Relaxed surfaces of Co3RuGa3GeCa2 (Pmm2)

Miller indices refer to the conventional cell with roughly a = 4.0 Å, b = 4.0 Å, c = 10.6 Å. A slab's termination, or an adsorbate's site, needn't be the most stable one. Unless it was free, the lattice is the bulk crystal's, which may come from another functional.

A (001) slab (16 Ca, 24 Co, 24 Ga, 8 Ge and 8 Ru atoms, net moment 2.6 μB), relaxed in r2SCAN with the first 44 atoms held:
80
Lattice="5.8818 0 0 0.015 11.4211 0 0 0 35.3384" pbc="T T F"
Ca 1.472 1.428 12.688
Ca 4.417 4.283 12.688
Ca 1.48 7.138 12.688
Ca 4.424 9.993 12.688
Ga 4.413 1.428 14.007
Ga 1.476 4.283 14.007
Ga 4.421 7.138 14.007
Ga 1.484 9.993 14.007
Co 0 0 15.174
Co 2.941 0 15.167
Co 0.004 2.855 15.167
Co 2.945 2.855 15.174
Co 0.007 5.711 15.174
Co 2.948 5.711 15.167
Co 0.011 8.566 15.167
Co 2.952 8.566 15.174
Ga 1.472 1.428 16.342
Ga 4.417 4.283 16.342
Ga 1.48 7.138 16.342
Ga 4.424 9.993 16.342
Ca 4.413 1.428 17.669
Ca 1.476 4.283 17.669
Ca 4.421 7.138 17.669
Ca 1.484 9.993 17.669
Ga 1.472 1.428 18.994
Ga 4.417 4.283 18.994
Ga 1.48 7.138 18.994
Ga 4.424 9.993 18.994
Co 0 0 20.294
Ru 2.941 0 20.286
Ru 0.004 2.855 20.286
Co 2.945 2.855 20.294
Co 0.007 5.711 20.294
Ru 2.948 5.711 20.286
Ru 0.011 8.566 20.286
Co 2.952 8.566 20.294
Ge 4.413 1.428 21.509
Ge 1.476 4.283 21.509
Ge 4.421 7.138 21.509
Ge 1.484 9.993 21.509
Ca 1.472 1.428 22.848
Ca 4.417 4.283 22.848
Ca 1.48 7.138 22.848
Ca 4.424 9.993 22.848
Ca 4.424 7.067 7.917
Ca 1.481 10.064 7.917
Ga 1.517 7.126 8.802
Ga 4.387 10.005 8.802
Ga 1.562 1.59 8.87
Ga 4.328 4.12 8.87
Co 5.855 0.045 10.109
Ru 2.965 0.054 10.096
Co 0.034 5.666 10.109
Ru 2.924 5.656 10.096
Ru 0.011 8.566 10.089
Co 2.952 8.566 10.097
Ru 0.004 2.855 10.152
Co 2.945 2.855 10.249
Ge 4.357 7.155 11.323
Ge 1.548 9.977 11.323
Ge 4.392 1.465 11.411
Ge 1.497 4.246 11.411
Ga 4.411 1.432 24.167
Ga 1.478 4.278 24.167
Ga 4.423 7.107 24.165
Ga 1.481 10.025 24.165
Co 0.011 8.566 25.265
Co 2.952 8.566 25.255
Co 0.096 0.13 25.357
Co 2.845 0.13 25.359
Co 0.004 2.855 25.387
Co 2.945 2.855 25.383
Co 3.044 5.581 25.359
Co 5.793 5.58 25.357
Ga 1.482 7.083 26.225
Ga 4.423 10.049 26.225
Ga 1.474 1.458 26.706
Ga 4.415 4.253 26.706
Ca 4.414 1.368 27.553
Ca 1.475 4.343 27.553

A (001) slab (8 Ca, 12 Co, 12 Ga, 4 Ge and 4 Ru atoms), relaxed in r2SCAN with the first 20 atoms held:
40
Lattice="5.7106 0 0 -0.0077 5.8818 0 0 0 34.0203" pbc="T T F"
Ga 4.281 1.47 12.498
Ga 1.422 4.411 12.498
Co 0 0 13.797
Ru 2.855 0 13.79
Ru -0.004 2.941 13.79
Co 2.851 2.941 13.797
Ge 1.426 1.47 15.012
Ge 4.277 4.411 15.012
Ca 4.281 1.47 16.351
Ca 1.422 4.411 16.351
Ga 1.426 1.47 17.669
Ga 4.277 4.411 17.669
Co 0 0 18.836
Co 2.855 0 18.829
Co -0.004 2.941 18.829
Co 2.851 2.941 18.836
Ga 4.281 1.47 20.005
Ga 1.422 4.411 20.005
Ca 1.426 1.47 21.332
Ca 4.277 4.411 21.332
Ga 1.426 1.47 7.606
Ga 4.277 4.411 7.606
Co 0 0 8.688
Co 2.855 0 8.677
Co -0.004 2.941 8.677
Co 2.851 2.941 8.688
Ga 4.281 1.47 9.832
Ga 1.422 4.411 9.832
Ca 1.426 1.47 11.181
Ca 4.277 4.411 11.181
Ga 4.281 1.47 22.666
Ga 1.422 4.411 22.666
Co 0 0 23.988
Ru 2.855 0 23.968
Ru -0.004 2.941 23.968
Co 2.851 2.941 23.988
Ge 1.426 1.47 25.29
Ge 4.277 4.411 25.29
Ca 4.281 1.47 26.191
Ca 1.422 4.411 26.191

A (103) slab (16 Ca, 24 Co, 24 Ga, 8 Ge and 8 Ru atoms, net moment 0.7 μB), relaxed in r2SCAN with the first 30 atoms held:
80
Lattice="8.1926 0 0 -3.7329 15.9527 0 0 0 25.4637" pbc="T T F"
Ca -0.061 3.299 10.821
Ca 4.036 3.299 10.821
Ga 0.061 8.787 11.027
Ga 4.157 8.787 11.027
Ge 1.927 0.866 11.094
Ge 6.023 0.866 11.094
Co 0 6.462 11.432
Co 4.096 6.462 11.432
Ru -1.866 14.46 11.457
Ru 2.23 14.46 11.457
Co 1.988 4.877 12.732
Co 6.084 4.877 12.732
Co 0.121 12.884 12.769
Co 4.217 12.884 12.769
Ga 1.927 2.558 13.143
Ga 6.023 2.558 13.143
Ga 0.061 10.476 13.072
Ga 4.157 10.476 13.072
Ca 3.915 0.138 13.432
Ca 8.011 0.138 13.432
Ca 2.048 8.052 13.356
Ca 6.144 8.052 13.356
Ga -0.061 5.626 13.638
Ga 4.036 5.626 13.638
Ge -1.927 13.658 13.705
Ge 2.169 13.658 13.705
Co -0.121 3.301 14.043
Co 3.975 3.301 14.043
Ru -1.988 11.299 14.068
Ru 2.109 11.299 14.068
Ga -1.963 8.458 7.644
Ga -0.098 0.622 7.8
Ga 3.981 0.625 7.791
Co -0.066 2.989 7.967
Co 4.031 2.988 7.967
Co -1.904 10.735 8.022
Ga 2.177 9.965 8.152
Ca -1.844 14.222 8.244
Ca 0.018 6.308 8.275
Ca 4.077 6.349 8.267
Ca 2.247 14.322 8.29
Ge 6.083 4.05 8.382
Ge 1.993 4.057 8.365
Ga 0.226 11.778 8.366
Ga 4.17 11.792 8.38
Ru 1.955 1.607 8.797
Ru 6.048 1.6 8.797
Co -0.051 9.421 8.794
Co 4.382 9.468 8.799
Co 2.095 8.202 9.878
Co 6.209 8.04 10.016
Co 3.969 0.045 10.148
Co 8.072 0.048 10.154
Ga 6.131 5.714 10.509
Ga 2.053 5.786 10.503
Ga 0.183 13.558 10.471
Ga 4.262 13.563 10.472
Ca -1.941 11.205 10.85
Ca 2.163 11.265 10.943
Co 1.973 1.807 15.308
Co 6.02 1.715 15.443
Co -0.009 9.707 15.365
Co 4.079 9.712 15.373
Ga -0.04 7.267 15.699
Ga 4.06 7.271 15.691
Ga -1.926 15.243 15.812
Ga 2.179 15.262 15.799
Ca 1.986 4.912 15.876
Ca 6.065 4.894 15.875
Ca 0.083 12.845 15.945
Ca 4.175 12.839 15.95
Ga -0.068 2.534 16.258
Ga 3.976 2.511 16.342
Ge -2.05 10.463 16.311
Ge 2.039 10.473 16.32
Co 3.845 0.198 16.486
Ru 6.107 8.146 16.549
Ru 2.011 8.151 16.54
Co 7.959 0.197 16.562
Co 1.774 1.213 17.433
